Relaxed structures: Al0.75Ga0.25N/Al0.5625Ga0.4375N on GaN(0001)

Each layer is strained to the substrate's lattice, and an alloy is one quasirandom cell.

A superlattice of the two layers (Al33Ga15N48), relaxed in r2SCAN:
96
Lattice="6.364 0 0 -3.182 5.5114 0 0 0 30.0317" pbc="T T T"
N 1.593 0.924 0.637
N 0 3.669 0.649
N 3.182 3.666 0.644
N 4.771 0.923 0.693
Al 0.006 1.835 1.22
Al 3.176 1.838 1.227
Al -1.594 4.596 1.199
Al 1.594 4.588 1.213
N 0.005 1.794 3.113
N 3.178 1.836 3.131
N -1.627 4.617 3.097
N 1.627 4.61 3.111
Al 1.592 0.915 3.702
Al 4.773 0.919 3.688
Ga -0.004 3.675 3.692
Al 3.186 3.674 3.687
N 1.592 0.914 5.614
N 4.775 0.956 5.593
N -0.035 3.657 5.644
N 3.22 3.657 5.586
Al 0.001 1.833 6.183
Al 3.183 1.84 6.17
Al -1.596 4.593 6.194
Ga 1.599 4.592 6.197
N 0 1.876 8.081
N 3.182 1.88 8.071
N -1.593 4.553 8.102
N 1.593 4.554 8.16
Ga 1.594 0.921 8.693
Ga 4.771 0.928 8.704
Al -0.006 3.673 8.701
Al 3.188 3.671 8.703
N -0.003 3.672 10.613
N 3.185 3.669 10.61
N 1.594 0.921 10.656
N 4.77 0.924 10.664
Al 0 1.839 11.196
Al 3.182 1.841 11.204
Al -1.593 4.591 11.187
Al 1.593 4.59 11.182
N 0 1.796 13.088
N 3.182 1.837 13.106
N -1.627 4.614 13.085
N 1.626 4.614 13.085
Al 1.591 0.921 13.672
Al 4.773 0.922 13.673
Ga -0.001 3.673 13.671
Al 3.182 3.672 13.663
N 1.59 0.957 15.578
N 4.774 0.959 15.587
N -0.002 3.635 15.62
N 3.184 3.635 15.557
Al 0.003 1.83 16.184
Al 3.179 1.838 16.167
Ga -1.6 4.596 16.19
Ga 1.599 4.593 16.184
N 0.035 1.854 18.091
N 3.145 1.861 18.075
N 1.595 4.551 18.145
N -1.596 4.591 18.159
Al 1.595 0.922 18.682
Ga 4.768 0.925 18.687
Al -0.002 3.67 18.693
Al 3.184 3.666 18.705
N 1.629 0.902 20.58
N 4.737 0.903 20.645
N -0.001 3.71 20.595
N 3.184 3.668 20.615
Ga 0.009 1.836 21.192
Al 3.174 1.837 21.193
Al -1.591 4.598 21.175
Al 1.591 4.588 21.178
N 0.036 1.816 23.149
N 3.143 1.815 23.094
N -1.592 4.639 23.086
N 1.59 4.594 23.078
Al 1.596 0.917 23.723
Ga 4.765 0.92 23.725
Ga -0.005 3.68 23.714
Ga 3.184 3.673 23.702
N 1.594 0.956 25.637
N 4.771 0.958 25.701
N -0.004 3.638 25.673
N 3.185 3.635 25.666
Al 0.009 1.834 26.251
Al 3.174 1.835 26.255
Ga -1.592 4.6 26.269
Ga 1.592 4.59 26.266
N 0.04 1.857 28.16
N 3.142 1.857 28.159
N -1.591 4.595 28.242
N 1.591 4.552 28.226
Al 1.592 0.925 28.768
Ga 4.772 0.927 28.764
Al 0 3.667 28.777
Al 3.182 3.666 28.776

A superlattice of the two layers (Al33Ga15N48), relaxed in r2SCAN:
96
Lattice="6.364 0 0 -3.182 5.5114 0 0 0 30.0317" pbc="T T T"
N 3.177 1.836 0.63
N -1.627 4.618 0.596
N 1.626 4.611 0.61
N 0.005 1.796 0.668
Al 1.598 0.913 1.216
Al 4.767 0.916 1.201
Ga -0.004 3.683 1.206
Al 3.186 3.675 1.19
N 1.595 0.912 3.127
N 4.771 0.954 3.105
N 3.22 3.657 3.092
N -0.035 3.66 3.158
Al 0.001 1.832 3.689
Al 3.183 1.84 3.683
Al -1.597 4.592 3.707
Ga 1.6 4.592 3.71
N 0 1.876 5.589
N 3.182 1.881 5.582
N -1.595 4.553 5.615
N 1.594 4.554 5.673
Ga 1.593 0.921 6.204
Ga 4.771 0.928 6.216
Al -0.006 3.672 6.21
Al 3.188 3.671 6.216
N -0.003 3.672 8.122
N 3.185 3.669 8.12
N 1.594 0.921 8.167
N 4.77 0.923 8.177
Al 0.001 1.839 8.707
Al 3.181 1.842 8.717
Al -1.593 4.59 8.693
Al 1.593 4.588 8.693
N 0.003 1.797 10.599
N 3.18 1.838 10.619
N -1.627 4.614 10.588
N 1.626 4.61 10.596
Al 1.591 0.917 11.183
Al 4.773 0.921 11.178
Ga -0.004 3.674 11.182
Al 3.186 3.674 11.177
N 1.591 0.915 13.095
N 4.774 0.959 13.082
N -0.037 3.656 13.135
N 3.221 3.656 13.074
Al 0.003 1.832 13.675
Al 3.18 1.84 13.659
Al -1.598 4.596 13.681
Ga 1.599 4.592 13.678
N 0.035 1.855 15.576
N 3.146 1.862 15.561
N -1.596 4.593 15.589
N 1.595 4.553 15.631
Al 1.594 0.917 16.153
Ga 4.768 0.927 16.173
Al -0.008 3.674 16.164
Al 3.189 3.67 16.178
N 1.629 0.898 18.052
N 4.738 0.904 18.125
N -0.005 3.712 18.067
N 3.187 3.67 18.088
Al 1.591 4.586 18.65
Ga 0.011 1.836 18.668
Al 3.173 1.838 18.665
Al -1.591 4.598 18.653
N 1.59 4.592 20.549
N 0.037 1.815 20.624
N 3.141 1.815 20.566
N -1.592 4.638 20.563
Al 1.596 0.917 21.199
Ga 4.765 0.919 21.194
Ga -0.004 3.679 21.188
Ga 3.184 3.673 21.178
N 1.593 0.955 23.113
N -0.003 3.637 23.148
N 3.185 3.635 23.138
N 4.771 0.957 23.173
Al 0.008 1.833 23.728
Al 3.174 1.835 23.728
Ga -1.593 4.598 23.741
Ga 1.593 4.589 23.741
N 0.038 1.856 25.64
N 3.143 1.859 25.632
N 1.593 4.55 25.7
N -1.594 4.592 25.714
Al 1.595 0.922 26.24
Ga 4.769 0.925 26.24
Al -0.001 3.67 26.251
Al 3.183 3.665 26.256
N 1.631 0.902 28.139
N 4.736 0.902 28.198
N 0.001 3.71 28.153
N 3.183 3.666 28.166
Ga 0.008 1.834 28.748
Al -1.593 4.596 28.725
Al 1.595 4.587 28.738
Al 3.176 1.839 28.753
